Relaxed surfaces of Co3CuTe6 (P-31m)

Miller indices refer to the conventional cell with roughly a = 6.6 Å, c = 5.4 Å. A slab's termination, or an adsorbate's site, needn't be the most stable one. Unless it was free, the lattice is the bulk crystal's, which may come from another functional.

A (0001) slab with C added as an adsorbate (1 C, 12 Co, 4 Cu and 24 Te atoms), relaxed in RPBE with the first 27 atoms held:
41
Lattice="6.8289 0 0 0 11.8279 0 0 0 25.4152" pbc="T T F"
Cu 0.015 0 6.257
Te 4.52 0 7.337
Te 1.152 2.019 7.338
Te 1.152 9.809 7.338
Te 4.541 3.992 7.402
Te 1.179 5.914 7.409
Te 4.541 7.836 7.402
Co 3.425 1.98 8.633
Co 3.425 9.848 8.633
Co 6.819 3.951 8.654
Co 6.819 7.877 8.654
Co 6.828 0 8.83
Co 3.416 5.914 8.785
Te 2.35 0 9.93
Te 5.641 2.041 9.924
Te 2.243 3.87 9.931
Te 5.78 5.914 9.925
Te 2.243 7.958 9.931
Te 5.641 9.787 9.924
Cu 3.399 5.914 11.447
Cu 0.016 0 11.469
Te 4.463 0 12.99
Te 1.172 2.044 12.984
Te 4.602 3.873 12.992
Te 1.065 5.914 12.985
Te 4.602 7.955 12.992
Te 1.172 9.784 12.984
Co 3.43 5.882 14.087
Co 6.697 0.046 14.2
Co 6.784 3.921 14.265
Co 6.817 7.891 14.283
Co 3.45 9.934 14.303
Co 3.188 1.51 14.619
C 3.014 11.536 14.958
Te 5.717 9.851 15.535
Te 5.589 1.982 15.55
Te 2.237 3.885 15.566
Te 5.745 5.918 15.58
Te 2.27 7.895 15.576
Te 1.447 0.343 16.267
Cu 3.41 5.886 16.655

A (0001) slab with C added as an adsorbate (1 C, 12 Co, 4 Cu and 24 Te atoms), relaxed in RPBE with the first 27 atoms held:
41
Lattice="6.8289 0 0 0 11.8279 0 0 0 25.4152" pbc="T T F"
Cu 0.015 0 6.257
Te 4.52 0 7.337
Te 1.152 2.019 7.338
Te 1.152 9.809 7.338
Te 4.541 3.992 7.402
Te 1.179 5.914 7.409
Te 4.541 7.836 7.402
Co 3.425 1.98 8.633
Co 3.425 9.848 8.633
Co 6.819 3.951 8.654
Co 6.819 7.877 8.654
Co 6.828 0 8.83
Co 3.416 5.914 8.785
Te 2.35 0 9.93
Te 5.641 2.041 9.924
Te 2.243 3.87 9.931
Te 5.78 5.914 9.925
Te 2.243 7.958 9.931
Te 5.641 9.787 9.924
Cu 3.399 5.914 11.447
Cu 0.016 0 11.469
Te 4.463 0 12.99
Te 1.172 2.044 12.984
Te 4.602 3.873 12.992
Te 1.065 5.914 12.985
Te 4.602 7.955 12.992
Te 1.172 9.784 12.984
Co 6.809 0 14.133
Co 3.373 1.982 14.268
C 2.85 5.914 14.257
Co 4.545 5.914 14.307
Co 3.373 9.846 14.268
Co 6.751 3.944 14.372
Co 6.751 7.883 14.372
Te 2.206 0 15.51
Te 5.641 1.905 15.521
Te 5.641 9.923 15.521
Te 1.988 3.355 16.003
Te 1.988 8.473 16.003
Cu 2.241 5.914 16.071
Te 6.283 5.914 16.119

A (0001) slab (12 Co, 4 Cu and 24 Te atoms), relaxed in RPBE with the first 27 atoms held:
40
Lattice="6.8289 0 0 0 11.8279 0 0 0 25.4152" pbc="T T F"
Cu 0.015 0 6.257
Te 4.52 0 7.337
Te 1.152 2.019 7.338
Te 1.152 9.809 7.338
Te 4.541 3.992 7.402
Te 1.179 5.914 7.409
Te 4.541 7.836 7.402
Co 3.425 1.98 8.633
Co 3.425 9.848 8.633
Co 6.819 3.951 8.654
Co 6.819 7.877 8.654
Co 6.828 0 8.83
Co 3.416 5.914 8.785
Te 2.35 0 9.93
Te 5.641 2.041 9.924
Te 2.243 3.87 9.931
Te 5.78 5.914 9.925
Te 2.243 7.958 9.931
Te 5.641 9.787 9.924
Cu 3.399 5.914 11.447
Cu 0.016 0 11.469
Te 4.463 0 12.99
Te 1.172 2.044 12.984
Te 4.602 3.873 12.992
Te 1.065 5.914 12.985
Te 4.602 7.955 12.992
Te 1.172 9.784 12.984
Co 6.828 0 14.133
Co 3.414 5.914 14.086
Co 3.425 1.962 14.263
Co 6.818 3.933 14.283
Co 6.817 7.895 14.283
Co 3.425 9.866 14.264
Te 2.234 0 15.506
Te 5.701 1.923 15.513
Te 5.701 9.905 15.513
Te 2.263 3.896 15.578
Te 5.727 5.914 15.579
Te 2.263 7.932 15.577
Cu 3.404 5.914 16.656

A (0001) slab with CH3 added as an adsorbate (1 C, 12 Co, 4 Cu, 3 H and 24 Te atoms), relaxed in RPBE with the first 27 atoms held:
44
Lattice="6.8289 0 0 0 11.8279 0 0 0 25.4152" pbc="T T F"
Cu 0.015 0 6.257
Te 4.52 0 7.337
Te 1.152 2.019 7.338
Te 1.152 9.809 7.338
Te 4.541 3.992 7.402
Te 1.179 5.914 7.409
Te 4.541 7.836 7.402
Co 3.425 1.98 8.633
Co 3.425 9.848 8.633
Co 6.819 3.951 8.654
Co 6.819 7.877 8.654
Co 6.828 0 8.83
Co 3.416 5.914 8.785
Te 2.35 0 9.93
Te 5.641 2.041 9.924
Te 2.243 3.87 9.931
Te 5.78 5.914 9.925
Te 2.243 7.958 9.931
Te 5.641 9.787 9.924
Cu 3.399 5.914 11.447
Cu 0.016 0 11.469
Te 4.463 0 12.99
Te 1.172 2.044 12.984
Te 4.602 3.873 12.992
Te 1.065 5.914 12.985
Te 4.602 7.955 12.992
Te 1.172 9.784 12.984
Co 0.006 0 14.131
Co 3.416 5.914 14.222
Co 3.427 1.958 14.275
Co 6.821 3.928 14.293
Co 6.819 7.9 14.293
Co 3.428 9.872 14.275
Te 2.242 0.001 15.512
Te 5.711 1.923 15.51
Te 2.283 3.931 15.515
Te 5.694 5.913 15.51
Te 2.281 7.899 15.508
Te 5.711 9.905 15.51
Cu 3.417 5.922 16.868
C 3.451 5.965 18.825
H 3.972 5.071 19.192
H 2.417 5.979 19.197
H 3.98 6.87 19.152

A (0001) slab with CH3 added as an adsorbate (1 C, 12 Co, 4 Cu, 3 H and 24 Te atoms), relaxed in RPBE with the first 27 atoms held:
44
Lattice="6.8289 0 0 0 11.8279 0 0 0 25.4152" pbc="T T F"
Cu 0.015 0 6.257
Te 4.52 0 7.337
Te 1.152 2.019 7.338
Te 1.152 9.809 7.338
Te 4.541 3.992 7.402
Te 1.179 5.914 7.409
Te 4.541 7.836 7.402
Co 3.425 1.98 8.633
Co 3.425 9.848 8.633
Co 6.819 3.951 8.654
Co 6.819 7.877 8.654
Co 6.828 0 8.83
Co 3.416 5.914 8.785
Te 2.35 0 9.93
Te 5.641 2.041 9.924
Te 2.243 3.87 9.931
Te 5.78 5.914 9.925
Te 2.243 7.958 9.931
Te 5.641 9.787 9.924
Cu 3.399 5.914 11.447
Cu 0.016 0 11.469
Te 4.463 0 12.99
Te 1.172 2.044 12.984
Te 4.602 3.873 12.992
Te 1.065 5.914 12.985
Te 4.602 7.955 12.992
Te 1.172 9.784 12.984
Co 3.421 5.915 14.09
Co 6.788 0 14.204
Co 3.436 1.988 14.306
Co 6.818 3.932 14.288
Co 6.819 7.896 14.288
Co 3.435 9.84 14.306
Te 2.233 0 15.456
Te 5.694 1.948 15.55
Te 5.694 9.88 15.549
Te 2.268 3.921 15.577
Te 5.735 5.914 15.582
Te 2.268 7.906 15.577
Cu 3.426 5.913 16.672
C 2.155 11.826 17.668
H 1.67 0.928 17.981
H 1.57 10.954 17.975
H 3.182 11.767 18.042
